Relaxed surfaces of AlSiCN (Pmn21)

Miller indices refer to the conventional cell with roughly a = 3.1 Å, b = 5.4 Å, c = 5.0 Å. A slab's termination, or an adsorbate's site, needn't be the most stable one. Unless it was free, the lattice is the bulk crystal's, which may come from another functional.

A (010) slab (6 Al, 6 C, 6 N and 6 Si atoms), relaxed in r2SCAN with the first 8 atoms held:
24
Lattice="3.0868 0 0 0 5.0368 0 0 0 28.2277" pbc="T T F"
N 0 3.078 12.306
Al 0 5.006 12.362
N 1.543 0.559 13.309
Al 1.543 2.488 13.254
Si 1.543 0.033 15.041
C 1.543 3.201 15.099
C 0 0.683 15.862
Si 0 2.551 15.921
N 0 3.097 7.012
Al 0 4.832 7.296
Al 1.543 2.511 7.803
N 1.543 0.585 7.935
Si 1.543 0.026 9.728
C 1.543 3.205 9.75
C 0 0.695 10.511
Si 0 2.571 10.56
N 0 3.081 17.661
Al 0 5.014 17.715
N 1.543 0.559 18.643
Al 1.543 2.474 18.582
Si 1.543 0.113 20.441
C 1.543 3.295 20.472
Si 0 2.499 21.005
C 0 0.778 21.109

A (110) slab (8 Al, 8 C, 8 N and 8 Si atoms), relaxed in r2SCAN:
32
Lattice="5.0368 0 0 0 6.1736 0 0 0 22.8947" pbc="T T F"
C 0.716 4.202 7.039
N 0.609 1.208 7.081
Al 2.384 1.179 7.206
Si 2.409 4.235 7.285
Si 0.085 2.689 7.821
Al 0.004 5.807 7.792
N 3.117 5.755 7.818
C 3.255 2.752 7.904
C 0.681 2.646 9.648
Si 2.538 2.696 9.696
N 0.554 5.84 9.696
Al 2.471 5.791 9.696
Si 0.038 1.161 10.548
N 3.08 4.199 10.52
Al 5.014 4.247 10.538
C 3.204 1.213 10.583
C 0.685 1.102 12.312
Si 2.556 1.154 12.347
Al 2.496 4.241 12.357
N 0.562 4.29 12.375
N 3.072 2.649 13.199
Al 4.989 2.697 13.199
Si 0.02 5.793 13.199
C 3.2 5.842 13.247
C 0.737 5.737 14.991
N 0.599 2.734 15.077
Al 2.522 2.681 15.103
Si 2.604 5.8 15.073
Si 4.928 4.254 15.61
Al 4.902 1.136 15.689
N 3.128 1.108 15.813
C 3.234 4.286 15.856

A (100) slab (8 Al, 8 C, 8 N and 8 Si atoms), relaxed in r2SCAN:
32
Lattice="5.0368 0 0 0 5.3465 0 0 0 24.7237" pbc="T T F"
N 0.621 0.515 6.992
C 3.25 2.276 6.967
Al 2.419 0.587 7.09
Si 4.949 2.038 7.226
Al 5.012 4.881 8.444
C 0.712 3.064 8.505
Si 2.578 3.117 8.456
N 3.086 4.841 8.474
Al 2.49 0.447 10.047
N 0.555 0.491 10.038
C 3.202 2.302 10.047
Si 0.033 2.223 10.063
C 0.687 3.054 11.592
Si 2.555 3.116 11.587
N 3.078 4.849 11.59
Al 5.007 4.899 11.584
Al 2.488 0.448 13.14
N 0.559 0.498 13.134
Si 0.036 2.23 13.137
C 3.205 2.292 13.132
C 0.684 3.045 14.677
Si 2.551 3.124 14.66
N 3.074 4.855 14.686
Al 5.008 4.899 14.676
N 0.568 0.505 16.249
C 3.23 2.282 16.218
Al 2.494 0.465 16.28
Si 0.059 2.23 16.268
Si 2.43 3.309 17.498
Al 4.938 4.759 17.634
N 3.139 4.831 17.731
C 0.731 3.071 17.757

A (130) slab (14 Al, 14 C, 14 N and 14 Si atoms), relaxed in r2SCAN:
56
Lattice="5.0368 0 0 0 10.6929 0 0 0 23.2911" pbc="T T F"
N 3.113 2.451 6.987
C 0.736 9.569 6.979
N 0.614 4.234 7.086
C 3.282 7.839 7.118
Al 4.871 2.617 7.209
Al 2.406 4.094 7.184
Si 5.022 7.983 7.242
Si 2.438 9.386 7.258
Al 2.491 1.567 8.489
Si 0.056 5.117 8.505
C 0.716 6.856 8.489
Si 2.577 6.884 8.527
N 3.091 10.456 8.496
Al 5.013 10.491 8.514
N 0.566 1.587 8.593
C 3.227 5.157 8.605
C 0.685 4.209 10.046
Si 0.034 2.46 10.117
Si 2.554 4.222 10.105
N 3.076 7.762 10.058
Al 5.006 7.801 10.106
N 0.554 9.618 10.143
Al 2.484 9.577 10.119
C 3.199 2.471 10.152
C 0.685 1.526 11.589
Si 2.553 1.557 11.64
N 3.083 5.094 11.598
Al 5.011 5.125 11.641
Al 2.492 6.904 11.65
N 0.564 6.935 11.693
Si 0.034 10.472 11.651
C 3.203 10.504 11.702
N 3.073 2.411 13.148
C 0.681 9.559 13.139
Al 5.002 2.452 13.172
Al 2.487 4.228 13.186
N 0.558 4.268 13.233
Si 0.036 7.808 13.186
C 3.203 7.821 13.245
Si 2.552 9.57 13.174
C 0.708 6.873 14.686
N 3.085 10.443 14.698
Al 2.495 1.538 14.778
N 0.573 1.573 14.795
Si 0.059 5.146 14.764
C 3.235 5.173 14.802
Si 2.575 6.912 14.786
Al 5.01 10.462 14.802
Si 4.957 2.643 16.033
Si 2.503 4.047 16.049
Al 4.924 7.936 16.107
Al 2.353 9.413 16.082
C 0.764 4.191 16.173
N 3.132 7.796 16.205
C 3.254 2.46 16.312
N 0.594 9.578 16.304

A (120) slab (24 Al, 24 C, 24 N and 24 Si atoms), relaxed in r2SCAN:
96
Lattice="5.0368 0 0 0 16.3337 0 0 0 26.4781" pbc="T T F"
C 0.739 14.832 6.95
Si 2.437 14.712 7.244
C 3.289 13.176 7.433
Si 5.028 13.334 7.525
N 0.597 1.49 8.095
N 0.618 9.607 8.098
Al 2.374 1.417 8.201
Al 2.41 9.49 8.222
N 3.102 16.039 8.219
Al 5.028 16.101 8.224
N 3.119 7.841 8.355
Al 4.879 8.044 8.539
C 0.718 12.457 8.957
Si 2.577 12.494 8.986
C 0.707 4.342 9.064
Si 0.076 2.646 9.289
Si 2.405 4.282 9.332
Si 0.059 10.755 9.315
C 3.243 2.671 9.386
C 3.229 10.816 9.402
Al 2.497 7.275 10.001
Al 2.476 15.432 10.024
N 0.55 15.487 10.032
N 0.573 7.314 10.102
N 3.077 13.655 10.319
N 3.104 5.503 10.367
Al 5.023 5.539 10.367
Al 5.008 13.704 10.355
C 0.675 1.999 10.999
C 0.688 10.165 11.006
Si 2.535 2.026 11.065
Si 2.557 10.19 11.058
Si 0.039 0.288 11.344
C 3.201 0.323 11.394
Si 0.039 8.464 11.421
C 3.204 8.484 11.452
Al 2.488 13.113 12.044
N 0.555 5.01 12.14
Al 2.479 4.973 12.116
N 0.561 13.154 12.08
N 3.076 3.173 12.348
Al 5.012 3.212 12.386
N 3.085 11.333 12.351
Al 5.012 11.371 12.391
C 0.686 7.837 13.049
C 0.681 15.989 12.985
Si 2.547 16.029 13.039
Si 2.554 7.877 13.087
Si 0.028 6.138 13.439
Si 0.036 14.29 13.391
C 3.205 14.33 13.429
C 3.2 6.178 13.493
Al 2.494 2.622 14.093
N 0.558 2.661 14.13
N 0.566 10.834 14.127
Al 2.494 10.797 14.087
N 3.074 0.824 14.338
Al 4.997 0.861 14.362
N 3.08 9.013 14.398
Al 5.007 9.054 14.434
C 0.685 13.683 15.026
C 0.683 5.511 15.084
Si 2.558 5.546 15.134
Si 2.557 13.703 15.057
Si 0.017 3.807 15.413
Si 0.039 11.977 15.42
C 3.194 3.835 15.479
C 3.206 12.002 15.472
N 0.585 0.331 16.111
Al 2.504 0.294 16.111
Al 2.49 8.463 16.123
N 0.558 8.513 16.159
N 3.068 6.68 16.446
N 3.091 14.853 16.376
Al 4.994 6.735 16.454
Al 5.015 14.893 16.477
Si 4.923 1.552 17.147
C 0.725 3.162 17.092
C 0.71 11.351 17.076
Si 2.594 3.188 17.189
Si 2.577 11.413 17.163
C 3.225 1.491 17.414
Si 0.059 9.673 17.492
C 3.237 9.71 17.521
Al 2.361 14.124 17.939
N 0.6 14.326 18.123
Al 4.892 4.416 18.277
N 0.583 6.128 18.259
Al 2.51 6.066 18.254
Al 4.928 12.677 18.256
N 3.116 4.344 18.383
N 3.136 12.56 18.38
Si 2.51 8.833 18.954
C 0.771 8.991 19.045
Si 4.956 7.455 19.234
C 3.258 7.335 19.528
